Relaxed surfaces of CuNbO3 (C2/m)

Miller indices refer to the conventional cell with roughly a = 9.5 Å, b = 8.4 Å, c = 6.8 Å, beta = 90.9°. A slab's termination, or an adsorbate's site, needn't be the most stable one. Unless it was free, the lattice is the bulk crystal's, which may come from another functional.

A (001) slab with CO added as an adsorbate (1 C, 16 Cu, 16 Nb and 49 O atoms), relaxed in r2SCAN with the first 24 atoms held:
82
Lattice="6.4067 0 0 1.4074 12.7358 0 0 0 28.2723" pbc="T T F"
O 4.467 4.468 6.478
O 5.172 10.835 6.478
Cu 2.658 4.658 6.829
Cu 3.361 11.025 6.828
O 1.016 4.738 7.69
O 1.72 11.104 7.69
O 4.542 0.397 7.893
Nb 5.475 4.768 7.942
O 5.245 6.765 7.894
Nb 6.179 11.136 7.942
Cu 2.657 0.762 8.063
Cu 3.36 7.13 8.063
O 5.546 2.924 8.702
O 6.25 9.292 8.703
O 1.048 0.772 9.089
O 3.721 4.831 9.144
O 1.752 7.14 9.089
O 4.424 11.2 9.142
Nb 5.407 1.273 9.498
Nb 6.111 7.641 9.499
Nb 1.949 5.043 9.621
Nb 2.653 11.411 9.622
O 6.289 5.516 9.887
O 6.993 11.883 9.887
O 1.653 3.34 10.312
O 2.354 9.704 10.3
O 3.669 1.377 10.354
O 4.374 7.749 10.358
Nb 1.897 1.578 11.104
Nb 2.601 7.95 11.104
O 6.215 1.589 11.266
O 2.353 5.916 11.338
O 6.918 7.956 11.268
O 3.045 12.276 11.345
Cu 5.534 4.956 11.461
Cu 6.249 11.301 11.457
Cu 5.51 0.912 12.838
O 2.252 1.973 12.81
O 2.947 8.363 12.81
Cu 1.536 5.386 12.924
Cu 6.211 7.301 12.852
Cu 2.22 11.72 12.929
O 4.776 4.327 12.966
O 5.485 10.658 12.952
Cu 1.491 1.342 14.307
Cu 2.175 7.743 14.307
O 4.68 0.371 14.417
O 5.385 6.76 14.436
O 0.846 4.719 14.507
O 1.505 11.048 14.508
Nb 5.219 4.717 14.656
Nb 5.825 11.065 14.66
O 5.396 2.946 15.447
O 4.053 11.304 15.395
O 3.46 4.923 15.514
O 6.012 9.317 15.488
O 0.75 0.773 15.879
O 1.458 7.159 15.88
Nb 5.104 1.238 16.117
Nb 5.785 7.597 16.167
Nb 1.75 5.033 16.286
Nb 2.32 11.356 16.286
O 3.347 1.434 16.651
O 6.025 5.509 16.665
O 6.698 11.877 16.685
O 4.052 7.682 16.761
O 1.512 3.355 17.029
O 2.232 9.697 17.044
Cu 5.063 11.889 17.675
Nb 1.557 1.53 17.814
O 2.264 5.9 17.941
Nb 2.243 7.838 17.871
O 3.182 12.261 17.88
O 6.024 1.582 18.077
O 6.694 7.958 18.095
Cu 5.139 5.147 18.22
Cu 4.38 1.718 18.926
Cu 5.07 8.036 18.997
O 2.564 1.866 19.275
O 3.252 8.161 19.334
C 4.378 4.825 19.778
O 3.893 4.7 20.794

A (001) slab with CO added as an adsorbate (1 C, 16 Cu, 16 Nb and 49 O atoms), relaxed in r2SCAN with the first 24 atoms held:
82
Lattice="6.4067 0 0 1.4074 12.7358 0 0 0 28.2723" pbc="T T F"
O 4.467 4.468 6.478
O 5.172 10.835 6.478
Cu 2.658 4.658 6.829
Cu 3.361 11.025 6.828
O 1.016 4.738 7.69
O 1.72 11.104 7.69
O 4.542 0.397 7.893
Nb 5.475 4.768 7.942
O 5.245 6.765 7.894
Nb 6.179 11.136 7.942
Cu 2.657 0.762 8.063
Cu 3.36 7.13 8.063
O 5.546 2.924 8.702
O 6.25 9.292 8.703
O 1.048 0.772 9.089
O 3.721 4.831 9.144
O 1.752 7.14 9.089
O 4.424 11.2 9.142
Nb 5.407 1.273 9.498
Nb 6.111 7.641 9.499
Nb 1.949 5.043 9.621
Nb 2.653 11.411 9.622
O 6.289 5.516 9.887
O 6.993 11.883 9.887
O 1.654 3.34 10.311
O 2.355 9.706 10.305
O 3.67 1.378 10.356
O 4.373 7.749 10.358
Nb 1.897 1.579 11.105
Nb 2.6 7.948 11.105
O 6.215 1.588 11.268
O 2.349 5.914 11.339
O 6.917 7.956 11.269
O 3.049 12.277 11.342
Cu 5.547 4.965 11.469
Cu 6.249 11.308 11.458
Cu 5.516 0.921 12.849
O 2.253 1.974 12.812
O 2.946 8.355 12.813
Cu 1.533 5.38 12.927
Cu 6.207 7.307 12.854
Cu 2.225 11.729 12.926
O 4.814 4.379 12.996
O 5.484 10.676 12.955
Cu 1.498 1.347 14.315
Cu 2.18 7.727 14.311
O 4.695 0.382 14.435
O 5.386 6.778 14.445
O 0.853 4.723 14.516
O 1.52 11.064 14.508
Nb 5.162 4.731 14.719
Nb 5.837 11.085 14.659
O 4.067 11.305 15.409
O 5.411 2.945 15.463
O 3.398 4.903 15.488
O 6.056 9.336 15.476
O 0.762 0.774 15.89
O 1.474 7.158 15.902
Nb 5.107 1.247 16.149
Nb 5.842 7.617 16.158
Nb 1.654 5.018 16.289
Nb 2.331 11.366 16.282
O 3.337 1.462 16.645
O 5.979 5.51 16.656
O 6.709 11.88 16.692
O 4.135 7.748 16.835
O 2.248 9.695 17.043
O 1.492 3.369 17.086
Cu 5.083 11.913 17.689
Nb 1.57 1.515 17.831
O 2.504 5.896 17.887
Nb 2.279 7.871 17.883
O 3.195 12.251 17.884
O 6.032 1.555 18.091
Cu 4.529 5.492 18.066
O 6.731 7.92 18.116
Cu 4.39 1.632 18.953
Cu 5.098 7.658 19.161
O 2.579 1.818 19.295
O 3.252 8.204 19.355
C 5.095 5.752 19.812
O 5.399 5.38 20.857

A (001) slab with CO added as an adsorbate (1 C, 16 Cu, 16 Nb and 49 O atoms), relaxed in r2SCAN with the first 24 atoms held:
82
Lattice="6.4067 0 0 1.4074 12.7358 0 0 0 28.2723" pbc="T T F"
O 4.467 4.468 6.478
O 5.172 10.835 6.478
Cu 2.658 4.658 6.829
Cu 3.361 11.025 6.828
O 1.016 4.738 7.69
O 1.72 11.104 7.69
O 4.542 0.397 7.893
Nb 5.475 4.768 7.942
O 5.245 6.765 7.894
Nb 6.179 11.136 7.942
Cu 2.657 0.762 8.063
Cu 3.36 7.13 8.063
O 5.546 2.924 8.702
O 6.25 9.292 8.703
O 1.048 0.772 9.089
O 3.721 4.831 9.144
O 1.752 7.14 9.089
O 4.424 11.2 9.142
Nb 5.407 1.273 9.498
Nb 6.111 7.641 9.499
Nb 1.949 5.043 9.621
Nb 2.653 11.411 9.622
O 6.289 5.516 9.887
O 6.993 11.883 9.887
O 1.644 3.337 10.299
O 2.359 9.707 10.312
O 3.666 1.38 10.35
O 4.374 7.745 10.356
Nb 1.894 1.582 11.099
Nb 2.602 7.946 11.105
O 6.207 1.581 11.274
O 2.344 5.909 11.343
O 6.92 7.958 11.267
O 3.053 12.283 11.338
Cu 5.548 4.952 11.464
Cu 6.237 11.323 11.457
O 2.254 1.998 12.8
O 2.956 8.34 12.812
Cu 5.507 0.938 12.874
Cu 1.525 5.357 12.928
Cu 6.228 7.298 12.853
O 5.44 10.703 12.945
Cu 2.217 11.737 12.911
O 4.785 4.346 12.972
Cu 1.486 1.343 14.282
Cu 2.199 7.723 14.317
O 5.405 6.767 14.44
O 4.688 0.402 14.473
O 0.822 4.703 14.515
O 1.516 11.066 14.487
Nb 5.824 11.147 14.634
Nb 5.117 4.732 14.686
O 3.355 4.96 15.416
O 4.071 11.29 15.427
O 5.352 2.97 15.477
O 6.075 9.367 15.464
O 0.779 0.763 15.86
O 1.459 7.158 15.894
Nb 5.819 7.668 16.13
Nb 5.139 1.288 16.244
Nb 1.598 5.025 16.288
Nb 2.301 11.364 16.264
O 6.008 5.516 16.693
O 4.059 7.814 16.673
O 6.709 11.876 16.707
O 3.403 1.421 16.845
O 2.209 9.705 17.044
O 1.552 3.357 17.086
Cu 5.039 11.823 17.648
Cu 4.378 5.556 17.69
Nb 1.554 1.514 17.81
O 2.488 5.897 17.891
Nb 2.271 7.884 17.852
O 3.167 12.221 17.869
O 6.053 1.548 18.001
O 6.733 7.941 18.094
Cu 5.087 8.033 18.952
O 3.274 8.212 19.316
O 2.312 1.68 19.458
Cu 3.794 0.689 19.776
C 6.589 12.441 20.221
O 7.471 11.77 20.458

A (001) slab with CO added as an adsorbate (1 C, 16 Cu, 16 Nb and 49 O atoms), relaxed in r2SCAN with the first 24 atoms held:
82
Lattice="6.4067 0 0 1.4074 12.7358 0 0 0 28.2723" pbc="T T F"
O 4.467 4.468 6.478
O 5.172 10.835 6.478
Cu 2.658 4.658 6.829
Cu 3.361 11.025 6.828
O 1.016 4.738 7.69
O 1.72 11.104 7.69
O 4.542 0.397 7.893
Nb 5.475 4.768 7.942
O 5.245 6.765 7.894
Nb 6.179 11.136 7.942
Cu 2.657 0.762 8.063
Cu 3.36 7.13 8.063
O 5.546 2.924 8.702
O 6.25 9.292 8.703
O 1.048 0.772 9.089
O 3.721 4.831 9.144
O 1.752 7.14 9.089
O 4.424 11.2 9.142
Nb 5.407 1.273 9.498
Nb 6.111 7.641 9.499
Nb 1.949 5.043 9.621
Nb 2.653 11.411 9.622
O 6.289 5.516 9.887
O 6.993 11.883 9.887
O 1.654 3.341 10.313
O 2.353 9.704 10.299
O 3.669 1.377 10.355
O 4.374 7.75 10.358
Nb 1.897 1.577 11.104
Nb 2.601 7.951 11.103
O 6.215 1.589 11.266
O 2.353 5.917 11.338
O 6.918 7.957 11.268
O 3.045 12.275 11.345
Cu 5.536 4.959 11.463
Cu 6.254 11.301 11.46
Cu 5.515 0.914 12.841
O 2.253 1.971 12.811
O 2.947 8.365 12.808
Cu 1.538 5.386 12.925
Cu 6.215 7.306 12.855
Cu 2.224 11.72 12.932
O 4.775 4.335 12.969
O 5.495 10.663 12.96
Cu 1.496 1.345 14.312
Cu 2.179 7.748 14.308
O 4.689 0.376 14.423
O 5.394 6.767 14.441
O 0.85 4.723 14.51
O 1.512 11.052 14.514
Nb 5.222 4.726 14.658
Nb 5.831 11.071 14.668
O 4.059 11.313 15.4
O 5.396 2.954 15.45
O 3.465 4.936 15.516
O 6.015 9.323 15.497
O 0.758 0.779 15.887
O 1.465 7.163 15.882
Nb 5.115 1.245 16.121
Nb 5.794 7.602 16.175
Nb 1.753 5.034 16.288
Nb 2.324 11.36 16.294
O 3.362 1.426 16.665
O 6.033 5.512 16.67
O 6.708 11.878 16.692
O 4.058 7.678 16.766
O 1.526 3.352 17.022
O 2.243 9.699 17.048
Cu 5.065 11.887 17.672
Nb 1.564 1.533 17.822
O 2.262 5.901 17.947
Nb 2.253 7.84 17.874
O 3.185 12.265 17.888
O 6.032 1.591 18.084
O 6.701 7.962 18.096
Cu 5.131 5.16 18.217
Cu 4.39 1.744 18.935
Cu 5.078 8.036 18.999
O 2.573 1.881 19.28
O 3.26 8.158 19.339
C 4.319 4.854 19.754
O 3.799 4.741 20.753

A (001) slab with H2O added as an adsorbate (16 Cu, 2 H, 16 Nb and 49 O atoms), relaxed in r2SCAN with the first 24 atoms held:
83
Lattice="6.4067 0 0 1.4074 12.7358 0 0 0 28.2723" pbc="T T F"
O 4.467 4.468 6.478
O 5.172 10.835 6.478
Cu 2.658 4.658 6.829
Cu 3.361 11.025 6.828
O 1.016 4.738 7.69
O 1.72 11.104 7.69
O 4.542 0.397 7.893
Nb 5.475 4.768 7.942
O 5.245 6.765 7.894
Nb 6.179 11.136 7.942
Cu 2.657 0.762 8.063
Cu 3.36 7.13 8.063
O 5.546 2.924 8.702
O 6.25 9.292 8.703
O 1.048 0.772 9.089
O 3.721 4.831 9.144
O 1.752 7.14 9.089
O 4.424 11.2 9.142
Nb 5.407 1.273 9.498
Nb 6.111 7.641 9.499
Nb 1.949 5.043 9.621
Nb 2.653 11.411 9.622
O 6.289 5.516 9.887
O 6.993 11.883 9.887
O 1.653 3.338 10.305
O 2.353 9.706 10.304
O 3.67 1.378 10.353
O 4.373 7.749 10.359
Nb 1.9 1.58 11.103
Nb 2.599 7.949 11.106
O 6.219 1.59 11.266
O 2.35 5.914 11.339
O 6.915 7.953 11.271
O 3.053 12.278 11.343
Cu 5.533 4.96 11.464
Cu 6.264 11.298 11.463
Cu 5.523 0.908 12.838
O 2.268 1.99 12.804
O 2.938 8.358 12.814
Cu 1.529 5.381 12.924
Cu 6.214 7.306 12.864
Cu 2.24 11.72 12.929
O 4.766 4.347 12.972
O 5.532 10.653 12.971
Cu 1.515 1.348 14.299
Cu 2.168 7.743 14.316
O 4.709 0.364 14.419
O 5.392 6.761 14.45
O 0.843 4.717 14.511
O 1.538 11.044 14.511
Nb 5.192 4.739 14.666
Nb 5.866 11.028 14.687
O 5.415 2.957 15.449
O 4.087 11.304 15.407
O 3.441 4.939 15.524
O 6.018 9.286 15.496
O 0.787 0.782 15.877
O 1.452 7.158 15.892
Nb 5.131 1.243 16.095
Nb 5.754 7.572 16.225
Nb 1.713 5.049 16.275
Nb 2.36 11.377 16.28
O 3.374 1.455 16.635
O 6.028 5.514 16.668
O 4.001 7.68 16.744
O 6.724 11.876 16.676
O 1.537 3.371 17.06
O 2.232 9.727 17.051
Cu 5.114 11.894 17.697
Nb 1.609 1.537 17.804
Nb 2.222 7.878 17.867
O 3.234 12.273 17.882
O 2.182 5.925 17.982
O 6.086 1.542 18.073
Cu 5.044 4.95 18.104
O 6.669 8.007 18.089
Cu 4.44 1.542 18.912
Cu 5.047 8.116 18.988
H 3.04 5.112 19.095
O 2.641 1.893 19.273
O 3.227 8.196 19.329
H 3.45 3.663 19.519
O 3.801 4.574 19.465

A (001) slab with H2O added as an adsorbate (16 Cu, 2 H, 16 Nb and 49 O atoms), relaxed in r2SCAN with the first 24 atoms held:
83
Lattice="6.4067 0 0 1.4074 12.7358 0 0 0 28.2723" pbc="T T F"
O 4.467 4.468 6.478
O 5.172 10.835 6.478
Cu 2.658 4.658 6.829
Cu 3.361 11.025 6.828
O 1.016 4.738 7.69
O 1.72 11.104 7.69
O 4.542 0.397 7.893
Nb 5.475 4.768 7.942
O 5.245 6.765 7.894
Nb 6.179 11.136 7.942
Cu 2.657 0.762 8.063
Cu 3.36 7.13 8.063
O 5.546 2.924 8.702
O 6.25 9.292 8.703
O 1.048 0.772 9.089
O 3.721 4.831 9.144
O 1.752 7.14 9.089
O 4.424 11.2 9.142
Nb 5.407 1.273 9.498
Nb 6.111 7.641 9.499
Nb 1.949 5.043 9.621
Nb 2.653 11.411 9.622
O 6.289 5.516 9.887
O 6.993 11.883 9.887
O 3.665 1.377 10.348
O 1.647 3.338 10.306
O 2.354 9.705 10.296
O 4.374 7.749 10.356
Nb 1.895 1.577 11.097
Nb 2.602 7.952 11.103
O 6.209 1.577 11.274
O 2.354 5.918 11.335
O 6.92 7.961 11.267
O 3.049 12.275 11.346
Cu 5.528 4.958 11.458
Cu 6.276 11.315 11.476
O 2.267 1.987 12.798
O 2.956 8.377 12.803
Cu 5.52 0.91 12.867
Cu 1.523 5.381 12.911
Cu 6.218 7.318 12.856
Cu 2.253 11.719 12.945
O 4.742 4.333 12.951
O 5.553 10.696 12.997
Cu 1.507 1.345 14.285
Cu 2.191 7.749 14.299
O 5.395 6.776 14.436
O 4.722 0.383 14.48
O 0.824 4.708 14.486
O 1.565 11.043 14.534
Nb 5.198 4.763 14.628
Nb 5.869 11.046 14.724
O 4.097 11.305 15.441
O 5.37 2.969 15.454
O 3.443 4.96 15.473
O 6.054 9.294 15.504
O 0.83 0.782 15.886
O 1.475 7.149 15.863
Nb 5.208 1.273 16.143
Nb 5.798 7.571 16.219
Nb 1.735 5.025 16.257
Nb 2.34 11.333 16.319
O 6.034 5.53 16.651
O 4.032 7.687 16.728
O 6.766 11.845 16.702
O 3.509 1.409 16.921
O 1.578 3.283 16.917
O 2.268 9.693 17.09
Cu 5.081 11.805 17.625
Nb 1.684 1.516 17.778
O 2.236 5.857 17.924
Nb 2.282 7.789 17.866
O 3.224 12.288 17.928
O 6.135 1.514 18.017
O 6.723 7.947 18.088
Cu 5.143 5.111 18.207
Cu 5.302 2.806 18.962
Cu 5.094 7.897 18.986
O 3.28 8.075 19.344
O 2.307 2.191 19.415
H 2.803 2.996 19.657
O 4.356 4.225 19.671
H 4.69 4.545 20.515

A (001) slab (16 Cu, 16 Nb and 48 O atoms), relaxed in r2SCAN with the first 24 atoms held:
80
Lattice="6.4067 0 0 1.4074 12.7358 0 0 0 28.2723" pbc="T T F"
O 4.467 4.468 6.478
O 5.172 10.835 6.478
Cu 2.658 4.658 6.829
Cu 3.361 11.025 6.828
O 1.016 4.738 7.69
O 1.72 11.104 7.69
O 4.542 0.397 7.893
Nb 5.475 4.768 7.942
O 5.245 6.765 7.894
Nb 6.179 11.136 7.942
Cu 2.657 0.762 8.063
Cu 3.36 7.13 8.063
O 5.546 2.924 8.702
O 6.25 9.292 8.703
O 1.048 0.772 9.089
O 3.721 4.831 9.144
O 1.752 7.14 9.089
O 4.424 11.2 9.142
Nb 5.407 1.273 9.498
Nb 6.111 7.641 9.499
Nb 1.949 5.043 9.621
Nb 2.653 11.411 9.622
O 6.289 5.516 9.887
O 6.993 11.883 9.887
O 1.652 3.339 10.308
O 2.356 9.707 10.309
O 3.669 1.379 10.357
O 4.373 7.746 10.357
Nb 1.897 1.58 11.105
Nb 2.601 7.947 11.106
O 6.214 1.588 11.267
O 2.346 5.912 11.341
O 6.918 7.957 11.268
O 3.049 12.28 11.342
Cu 5.54 4.945 11.457
Cu 6.242 11.313 11.457
Cu 5.509 0.929 12.85
O 2.242 1.981 12.813
O 2.95 8.346 12.814
Cu 1.515 5.366 12.921
Cu 6.213 7.296 12.85
Cu 2.22 11.736 12.922
O 4.769 4.325 12.956
O 5.475 10.694 12.958
Cu 1.482 1.356 14.315
Cu 2.185 7.724 14.315
O 4.679 0.39 14.432
O 5.381 6.758 14.431
O 0.807 4.708 14.502
O 1.511 11.078 14.503
Nb 5.118 4.725 14.663
Nb 5.822 11.093 14.665
O 3.35 4.925 15.412
O 4.053 11.292 15.413
O 5.366 2.965 15.464
O 6.071 9.332 15.464
O 0.733 0.784 15.884
O 1.437 7.152 15.885
Nb 5.078 1.262 16.15
Nb 5.781 7.629 16.149
Nb 1.605 5.023 16.273
Nb 2.309 11.391 16.274
O 3.307 1.461 16.635
O 4.011 7.831 16.635
O 5.976 5.524 16.683
O 6.68 11.893 16.684
O 1.482 3.369 17.064
O 2.183 9.738 17.065
Cu 4.364 5.534 17.703
Cu 5.067 11.903 17.703
Nb 1.548 1.527 17.832
Nb 2.252 7.894 17.831
O 2.479 5.898 17.877
O 3.182 12.267 17.878
O 6.007 1.564 18.083
O 6.711 7.93 18.081
Cu 4.365 1.645 18.945
Cu 5.069 8.009 18.944
O 2.553 1.829 19.297
O 3.258 8.195 19.295
